Relaxed surfaces of KGeAsAl2 (P21/c)

Miller indices refer to the conventional cell with roughly a = 8.1 Å, b = 8.3 Å, c = 7.2 Å, beta = 90.1°. A slab's termination, or an adsorbate's site, needn't be the most stable one. Unless it was free, the lattice is the bulk crystal's, which may come from another functional.

A (100) slab (16 Al, 8 As, 8 Ge and 8 K atoms), relaxed in r2SCAN+rVV10:
40
Lattice="7.1548 0 0 0 8.2609 0 0 0 31.8137" pbc="T T F"
K 1.765 0.784 8.073
K 5.342 3.346 8.073
Ge 4.195 1.006 10.079
Ge 0.617 3.124 10.079
As 4.135 5.222 10.207
As 0.557 7.169 10.207
Al 6.567 1.045 10.853
Al 2.989 3.085 10.853
Al 6.533 5.121 10.983
Al 2.956 7.27 10.983
Al 4.192 1.015 12.707
Al 0.614 3.115 12.707
Al 4.197 5.208 12.825
Al 0.62 7.183 12.825
As 6.583 1.043 13.502
As 3.006 3.088 13.502
Ge 6.578 5.125 13.588
Ge 3 7.266 13.588
K 1.793 1.042 15.909
K 5.37 3.088 15.909
K 1.82 5.173 15.905
K 5.398 7.218 15.905
Ge 4.19 0.995 18.226
Ge 0.613 3.135 18.226
As 4.184 5.173 18.311
As 0.607 7.218 18.311
Al 6.571 1.077 18.988
Al 2.993 3.053 18.988
Al 6.576 5.146 19.106
Al 2.999 7.245 19.106
Al 4.235 0.991 20.83
Al 0.657 3.139 20.83
Al 4.201 5.175 20.961
Al 0.624 7.216 20.961
As 6.633 1.092 21.606
As 3.056 3.039 21.606
Ge 6.573 5.137 21.735
Ge 2.996 7.255 21.735
K 1.848 4.914 23.741
K 5.426 7.477 23.741

A (100) slab (16 Al, 8 As, 8 Ge and 8 K atoms), relaxed in r2SCAN+rVV10 with the first 12 atoms held:
40
Lattice="7.1548 0 0 0 8.2609 0 0 0 29.4868" pbc="T T F"
Al 4.194 1.004 12.708
Al 0.616 3.126 12.708
Al 4.197 5.2 12.828
Al 0.619 7.191 12.828
As 6.59 1.044 13.507
As 3.013 3.087 13.507
Ge 6.574 5.14 13.582
Ge 2.997 7.251 13.582
K 1.804 1.037 15.905
K 5.381 3.094 15.905
K 1.809 5.167 15.909
K 5.387 7.224 15.909
K 1.783 1.004 7.861
K 5.361 3.127 7.861
K 1.794 5.199 7.863
K 5.372 7.192 7.863
Ge 4.18 1.011 10.092
Ge 0.603 3.119 10.092
As 4.16 5.172 10.173
As 0.583 7.22 10.173
Al 6.557 1.071 10.884
Al 2.979 3.059 10.884
Al 6.561 5.134 10.999
Al 2.983 7.258 10.999
Ge 4.196 1.006 18.185
Ge 0.619 3.124 18.185
As 4.186 5.16 18.175
As 0.609 7.231 18.175
Al 6.585 1.05 19.025
Al 3.007 3.081 19.025
Al 6.562 5.182 19.096
Al 2.984 7.21 19.096
Al 4.25 1.049 20.832
Al 0.672 3.082 20.832
Al 4.238 5.203 20.923
Al 0.66 7.188 20.923
As 6.634 1.015 21.597
As 3.056 3.116 21.597
Ge 6.62 5.125 21.689
Ge 3.042 7.266 21.689

A (102) slab (32 Al, 16 As, 16 Ge and 16 K atoms), relaxed in r2SCAN+rVV10:
80
Lattice="8.2609 0 0 0 17.7405 0 0 0 27.2975" pbc="T T F"
Al 3.105 6.94 8.139
Al 1.025 15.81 8.139
Al 7.206 7.123 8.281
Al 5.186 15.993 8.281
K 1.028 2.084 8.421
K 3.102 10.954 8.421
K 5.182 2.086 8.49
Ge 5.113 8.335 8.51
K 7.21 10.956 8.49
Ge 7.278 17.205 8.51
As 1.064 8.291 8.559
As 3.067 17.161 8.559
Ge 3.095 4.636 8.814
As 7.241 4.809 8.835
Ge 1.036 13.507 8.814
As 5.151 13.679 8.835
Al 5.108 5.872 9.74
Al 7.284 14.743 9.74
Al 1.094 5.773 9.826
Al 3.037 14.643 9.826
Al 5.206 8.609 11.034
Al 7.186 17.48 11.034
Al 1.01 8.494 11.11
Al 3.121 17.365 11.11
As 1.038 0.856 11.803
Ge 5.136 0.935 11.787
As 3.092 9.726 11.803
Ge 7.256 9.806 11.787
K 7.223 3.561 11.948
K 5.168 12.431 11.948
K 3.088 3.539 11.979
K 1.042 12.409 11.979
As 5.166 6.27 12.226
As 7.225 15.141 12.226
Ge 1.013 6.181 12.274
Ge 3.118 15.052 12.274
Al 3.06 7.371 13.024
Al 7.256 7.481 12.966
Al 1.071 16.242 13.024
Al 5.135 16.351 12.966
Al 1.005 1.132 14.332
Al 5.201 1.242 14.274
Al 3.126 10.003 14.332
Al 7.19 10.112 14.274
Ge 7.248 2.432 15.024
Ge 5.143 11.302 15.024
As 3.095 2.343 15.072
As 1.035 11.213 15.072
K 1.037 5.052 15.349
K 5.173 5.075 15.318
K 3.093 13.923 15.349
K 7.219 13.945 15.318
Ge 3.125 7.678 15.511
As 7.223 7.758 15.495
Ge 1.005 16.548 15.511
As 5.169 16.628 15.495
Al 7.251 0.119 16.187
Al 5.14 8.989 16.187
Al 3.055 0.004 16.263
Al 1.075 8.874 16.263
Al 7.167 2.841 17.471
Al 5.224 11.711 17.471
Al 3.153 2.741 17.557
Al 0.977 11.611 17.557
As 1.02 3.804 18.463
Ge 5.166 3.977 18.484
As 3.11 12.675 18.463
Ge 7.225 12.847 18.484
As 7.197 0.323 18.739
As 5.194 9.193 18.739
Ge 3.148 0.279 18.788
K 3.079 6.527 18.807
Ge 0.983 9.149 18.788
K 1.051 15.398 18.807
K 7.232 6.53 18.877
K 5.159 15.4 18.877
Al 1.055 1.491 19.016
Al 3.075 10.361 19.016
Al 5.156 1.673 19.159
Al 7.236 10.544 19.159

A (12-1) slab (32 Al, 16 As, 16 Ge and 16 K atoms), relaxed in r2SCAN+rVV10:
80
Lattice="10.8377 0 0 1.3675 13.5395 0 0 0 27.3087" pbc="T T F"
Al 3.967 5.282 8.239
Al 1.602 8.664 8.19
Al 10.159 12.112 8.215
Al 6.43 1.962 8.265
K 1.134 0.766 8.418
K 9.59 4.177 8.408
K 7.225 7.586 8.51
K 4.871 10.943 8.524
Ge 1.539 11.11 8.497
Ge 8.637 0.995 8.561
As 6.231 4.373 8.591
As 3.87 7.714 8.566
As 4.531 0.651 8.84
Ge 2.078 3.946 8.775
Ge 10.521 7.349 8.798
As 8.237 10.804 8.854
Al 1.754 6.275 9.745
Al 10.36 9.702 9.719
Al 7.992 13.119 9.811
Al 4.126 2.935 9.856
Al 1.765 11.274 11.018
Al 8.766 1.063 11.116
Al 4.129 7.929 11.085
Al 6.4 4.48 11.155
As 0.139 0.095 11.842
As 8.604 3.466 11.824
Ge 6.289 6.896 11.776
Ge 3.927 10.308 11.812
K 1.134 3.321 11.942
K 9.62 6.719 11.938
K 7.268 10.098 11.99
K 4.888 13.48 12.007
As 2.172 6.585 12.209
As 10.657 9.956 12.209
Ge 4.493 3.155 12.299
Ge 8.238 13.278 12.281
Al 4.364 5.568 12.937
Al 6.646 2.11 12.995
Al 2.006 8.979 12.978
Al 10.394 12.307 13.048
Al 8.927 3.721 14.314
Al 6.546 7.063 14.261
Al 4.096 10.391 14.331
Al 0.372 0.263 14.372
Ge 11.08 2.676 15.01
Ge 8.702 6.092 15.028
As 6.284 9.414 15.1
As 3.93 12.785 15.1
K 1.214 5.89 15.302
K 9.673 9.272 15.319
K 3.602 2.51 15.366
K 7.321 12.651 15.371
As 6.969 2.365 15.485
As 4.596 5.736 15.467
Ge 2.176 9.063 15.496
Ge 10.652 12.474 15.533
Al 9.173 1.351 16.154
Al 6.807 4.768 16.193
Al 1.974 11.441 16.223
Al 4.338 8.096 16.291
Al 0.609 2.895 17.453
Al 8.948 6.252 17.497
Al 6.58 9.668 17.59
Al 4.348 13.095 17.564
Ge 2.657 1.885 18.534
As 11.042 5.179 18.469
As 8.703 8.567 18.454
Ge 6.42 12.022 18.51
As 9.342 1.458 18.718
Ge 6.935 4.835 18.748
As 2.232 11.656 18.743
Ge 4.563 8.26 18.811
K 1.232 8.427 18.785
K 9.715 11.784 18.799
K 5.983 1.654 18.9
K 3.601 5.065 18.89
Al 9.143 3.869 19.044
Al 0.768 0.549 19.07
Al 6.782 7.259 19.093
Al 4.501 10.706 19.119

A (101) slab (16 Al, 8 As, 8 Ge and 8 K atoms), relaxed in r2SCAN+rVV10:
40
Lattice="8.2609 0 0 0 10.8142 0 0 0 26.3176" pbc="T T F"
K 5.11 3.171 7.688
Ge 7.296 0.918 8.38
As 3.063 0.855 8.473
Al 1.021 10.288 8.463
Al 5.202 10.481 8.583
Ge 1.039 8.293 9.798
As 5.154 8.425 9.79
Al 7.284 9.739 10.313
K 3.054 5.795 10.424
K 7.257 5.805 10.37
Al 3.043 9.678 10.418
Al 7.195 1.936 10.695
Al 3.113 1.847 10.819
Ge 5.136 3.315 11.035
As 1.04 3.219 11.133
As 7.219 0.076 12.559
Ge 3.12 10.813 12.637
Al 5.132 1.451 12.878
Al 1.071 1.357 12.993
K 5.168 8.267 13.147
K 1.037 8.26 13.171
Al 5.201 4.355 13.325
Al 1.002 4.261 13.439
Ge 7.25 5.714 13.681
As 3.089 5.636 13.758
As 5.171 2.494 15.185
Ge 1.005 2.398 15.283
Al 7.244 3.866 15.499
Al 3.065 3.777 15.623
Al 7.173 6.849 15.9
K 3.127 10.722 15.948
K 7.185 10.731 15.893
Al 3.154 6.787 16.004
As 1.024 8.102 16.527
Ge 5.169 8.233 16.52
Al 1.071 6.046 17.735
As 7.194 4.857 17.845
Ge 3.166 4.794 17.937
Al 5.151 6.238 17.854
K 0.98 2.541 18.63
